Relaxed point defects in Ag2CdSnSe3S (Cm)

Each is one defect in a periodic cell, named by the atoms that it adds and removes. Nearby atoms may have rearranged, and its site needn't be the most stable one. Unless it was free, the lattice is the bulk crystal's, which may come from another functional.

Pd in place of one Ag atom (Ag11Cd6PdS6Se18Sn6, charge +1, atomic moments summing to 1.6 μB), relaxed in r2SCAN+rVV10:
48
Lattice="4.1094 8.3996 -6.1159 4.1803 8.3996 6.1154 8.2898 -8.3996 -0.0004" pbc="T T T"
S 8.186 4.186 -4.597
S 12.35 0.084 -4.547
Cd 10.325 4.192 -3.185
Sn 10.352 0.024 -3.099
Sn 6.229 4.195 -3.144
Cd 6.237 8.378 -3.136
Se 6.207 -2.182 -1.588
Se 10.332 -2.037 -1.6
Se 1.945 2.082 -1.615
Se 10.309 2.068 -1.587
Se 6.136 2.152 -1.608
Se 6.218 6.221 -1.593
Se 14.492 6.217 -1.618
Se 10.347 6.348 -1.623
Se 10.408 10.444 -1.595
Se 6.216 10.541 -1.589
Pd 8.32 -6.513 -0.015
Ag 4.118 -2.23 0.013
Ag 8.216 1.944 0.012
Ag 12.399 2.242 -0.015
Ag 4.031 2.253 -0.04
Ag 4.114 6.124 -0.01
Ag 12.41 6.191 -0.003
Ag 8.287 6.432 0.032
Ag 8.298 10.399 0.007
Ag 12.503 10.615 -0.039
Ag 8.268 14.948 0.016
Ag 8.262 -2.013 0.055
Se 8.385 -4.328 1.335
Se 4.263 0.021 1.392
Se 8.401 4.182 1.42
Se 4.248 8.39 1.362
Se 12.544 8.408 1.412
Se 8.4 12.666 1.371
S 8.25 -0.025 1.547
S 4.086 4.185 1.545
S 12.38 4.211 1.508
S 8.236 8.425 1.538
Cd 10.409 -0.023 2.947
Cd 14.522 4.25 2.906
Sn 6.242 8.394 2.948
Sn 6.267 0 2.98
Sn 2.118 4.162 2.979
Cd 6.224 4.209 2.963
Sn 10.44 4.201 2.97
Cd 10.38 8.376 2.963
Se 6.236 6.382 4.511
Se 10.541 2.147 4.563

Pd in place of one Ag atom (Ag11Cd6PdS6Se18Sn6, atomic moments summing to 0.8 μB), loosely relaxed in r2SCAN+rVV10:
48
Lattice="4.1094 8.3996 -6.1159 4.1803 8.3996 6.1154 8.2898 -8.3996 -0.0004" pbc="T T T"
S 8.205 4.193 -4.596
S 12.293 0.137 -4.539
Cd 10.377 4.148 -3.215
Sn 6.241 4.199 -3.151
Cd 6.183 8.42 -3.157
Sn 10.319 -0.011 -3.082
Se 10.348 6.318 -1.65
Se 6.223 -2.204 -1.609
Se 10.325 -2.065 -1.572
Se 10.297 2.049 -1.582
Se 2.033 2.113 -1.615
Se 6.153 2.155 -1.625
Se 6.214 6.243 -1.621
Se 14.49 6.238 -1.597
Se 10.38 10.423 -1.606
Se 6.227 10.555 -1.575
Pd 8.389 -6.578 -0.012
Ag 4.127 -2.244 -0.02
Ag 8.199 1.941 0.027
Ag 4.086 2.243 0.021
Ag 12.394 2.23 -0.008
Ag 4.137 6.126 -0.007
Ag 12.389 6.177 0.006
Ag 8.285 6.433 0.006
Ag 8.308 10.391 0.039
Ag 12.476 10.631 -0.019
Ag 8.267 14.992 0.049
Ag 8.244 -2.105 0.093
Se 8.447 -4.427 1.334
Se 4.237 -0.006 1.395
Se 8.388 4.191 1.411
Se 4.237 8.386 1.39
Se 12.518 8.403 1.415
Se 8.416 12.683 1.361
S 8.22 -0.061 1.519
S 12.366 4.199 1.524
S 8.223 8.405 1.54
S 4.104 4.199 1.567
Cd 14.53 4.239 2.902
Sn 6.252 -0.015 2.971
Cd 10.361 -0.002 2.953
Sn 10.414 4.133 2.99
Sn 2.131 4.185 2.999
Cd 6.24 4.209 2.981
Sn 6.242 8.437 2.975
Cd 10.361 8.365 2.965
Se 6.216 6.396 4.514
Se 10.498 2.113 4.567

Pd in place of one Ag atom (Ag11Cd6PdS6Se18Sn6, charge +2, atomic moments summing to 0.8 μB), relaxed in r2SCAN+rVV10:
48
Lattice="4.1094 8.3996 -6.1159 4.1803 8.3996 6.1154 8.2898 -8.3996 -0.0004" pbc="T T T"
S 12.345 0.104 -4.559
S 8.191 4.185 -4.605
Sn 6.228 4.197 -3.151
Cd 10.33 4.19 -3.182
Sn 10.344 0.025 -3.101
Cd 6.237 8.384 -3.136
Se 6.203 -2.193 -1.589
Se 10.335 -2.036 -1.599
Se 1.935 2.081 -1.599
Se 10.309 2.068 -1.584
Se 6.136 2.157 -1.607
Se 6.219 6.224 -1.598
Se 14.498 6.217 -1.616
Se 10.349 6.348 -1.623
Se 10.407 10.439 -1.595
Se 6.219 10.542 -1.584
Pd 8.318 -6.501 0.008
Ag 4.121 -2.232 0.017
Ag 8.256 -2.015 0.05
Ag 8.217 1.938 0.019
Ag 12.4 2.243 -0.005
Ag 4.035 2.256 -0.034
Ag 4.119 6.119 -0.008
Ag 12.416 6.191 -0.001
Ag 8.285 6.443 0.032
Ag 8.302 10.394 0.016
Ag 12.502 10.618 -0.037
Ag 8.27 14.952 0.036
Se 8.39 -4.331 1.323
Se 4.245 8.387 1.349
Se 4.256 0.02 1.377
Se 8.392 4.184 1.401
Se 12.533 8.406 1.402
Se 8.394 12.669 1.359
S 8.248 -0.035 1.536
S 4.096 4.188 1.543
S 12.383 4.213 1.505
S 8.239 8.425 1.54
Cd 10.408 -0.029 2.942
Cd 14.523 4.245 2.914
Sn 6.238 8.394 2.949
Sn 6.263 -0.003 2.974
Sn 2.126 4.16 2.981
Cd 6.233 4.211 2.972
Sn 10.432 4.193 2.961
Cd 10.38 8.375 2.974
Se 6.234 6.386 4.519
Se 10.545 2.138 4.564

Pd in place of one Ag atom (Ag31Cd16PdS16Se48Sn16, charge -1), relaxed in r2SCAN+rVV10:
128
Lattice="-16.5795 0 0.0009 0 -16.7993 0 -8.2189 -8.3996 12.2317" pbc="T T T"
Ag -12.502 -10.668 0.012
Ag -8.348 -10.371 0.021
Ag -8.341 -6.451 0.008
Ag -0.054 -6.454 0.008
Ag -12.5 -6.166 0.027
Ag -4.192 -6.17 0.029
Ag -12.515 -2.235 0.008
Ag -4.176 -2.222 0.044
Ag -8.33 -1.951 0.018
Ag -0.063 -1.932 0.039
Pd -0.047 -14.953 0.07
Ag -16.614 -10.472 0.118
Se -16.405 -12.761 1.341
Se -12.31 -16.769 1.376
Se -4.019 -16.776 1.416
Se -8.146 -12.611 1.393
Se -12.301 -8.402 1.404
Se -4.012 -8.411 1.406
Se -16.444 -4.194 1.396
Se -8.153 -4.197 1.403
S -16.646 -16.749 1.528
S -4.167 -12.609 1.538
S -16.609 -8.408 1.549
S -8.331 -16.787 1.56
S -12.46 -12.601 1.564
S -8.323 -8.395 1.562
S -12.464 -4.187 1.559
S -4.176 -4.199 1.566
Cd -14.502 -16.742 2.907
Cd -10.311 -12.603 2.942
Cd -1.974 -12.638 2.894
Sn -18.581 -16.832 3.006
Sn -10.314 -16.793 2.975
Cd -6.172 -16.795 2.957
Sn -6.131 -12.604 2.971
Sn -14.45 -12.524 2.991
Sn -18.577 -8.412 2.984
Cd -14.466 -8.373 2.97
Sn -10.295 -8.393 2.992
Cd -6.166 -8.393 2.966
Sn -14.439 -4.176 2.985
Cd -10.313 -4.196 2.967
Sn -6.148 -4.201 2.994
Cd -2.015 -4.197 2.968
Se -6.232 -18.954 4.512
Se -14.513 -18.909 4.477
Se -10.365 -18.827 4.513
Se -18.656 -14.76 4.506
Se -10.36 -14.755 4.509
Se -14.492 -14.6 4.491
Se -6.222 -14.631 4.515
Se -6.207 -10.565 4.502
Se -18.617 -10.473 4.478
Se -10.343 -10.441 4.506
Se -18.636 -6.369 4.509
Se -10.337 -6.354 4.524
Se -14.484 -6.21 4.519
Se -6.226 -6.236 4.527
Se -18.672 -18.869 4.558
Se -14.455 -10.494 4.562
Ag -16.583 -19.065 6.126
Ag -8.325 -19.049 6.143
Ag -12.482 -18.736 6.117
Ag -4.166 -14.868 6.114
Ag -12.474 -14.842 6.116
Ag -16.594 -14.555 6.098
Ag -8.322 -14.562 6.132
Ag -8.306 -10.665 6.129
Ag -16.59 -10.63 6.129
Ag -4.143 -10.396 6.099
Ag -4.165 -6.462 6.127
Ag -16.59 -6.156 6.132
Ag -4.204 -18.791 6.158
Ag -12.402 -10.326 6.182
Ag -12.437 -6.43 6.157
Ag -8.31 -6.171 6.201
Se -20.581 -21.022 7.542
Se -12.302 -20.96 7.5
Se -16.403 -16.792 7.507
Se -8.114 -16.789 7.517
Se -20.548 -12.613 7.518
Se -12.256 -12.594 7.514
Se -16.386 -8.386 7.533
Se -8.091 -8.428 7.523
S -20.673 -8.431 7.644
S -16.589 -20.999 7.689
S -8.312 -20.976 7.694
S -20.727 -16.803 7.676
S -12.433 -16.78 7.677
S -16.578 -12.595 7.667
S -8.289 -12.606 7.681
S -12.391 -8.364 7.719
Sn -18.563 -20.998 9.112
Cd -14.429 -20.995 9.078
Sn -10.301 -21.036 9.127
Cd -6.164 -21.03 9.112
Sn -22.694 -16.799 9.115
Cd -18.563 -16.797 9.059
Sn -14.404 -16.795 9.106
Cd -10.276 -16.817 9.077
Sn -18.543 -12.597 9.106
Cd -14.421 -12.589 9.062
Sn -10.258 -12.598 9.113
Cd -6.128 -12.572 9.075
Sn -22.643 -8.371 9.097
Cd -18.555 -8.393 9.078
Sn -14.38 -8.393 9.121
Cd -10.224 -8.359 9.121
Se -14.436 -23.149 10.645
Se -18.638 -23.035 10.642
Se -10.267 -18.957 10.634
Se -18.613 -18.946 10.626
Se -22.773 -18.836 10.643
Se -14.458 -18.828 10.641
Se -22.752 -14.741 10.622
Se -14.457 -14.746 10.625
Se -18.613 -14.64 10.628
Se -10.322 -14.644 10.627
Se -18.605 -10.557 10.635
Se -10.316 -10.554 10.634
Se -22.767 -10.422 10.624
Se -14.444 -10.44 10.636
Se -22.892 -23.17 10.678
Se -10.15 -23.047 10.723
Ag -16.564 -23.261 12.211
Ag -12.317 -22.962 12.183
Ag -20.801 -22.935 12.196
Ag -12.362 -19.065 12.215
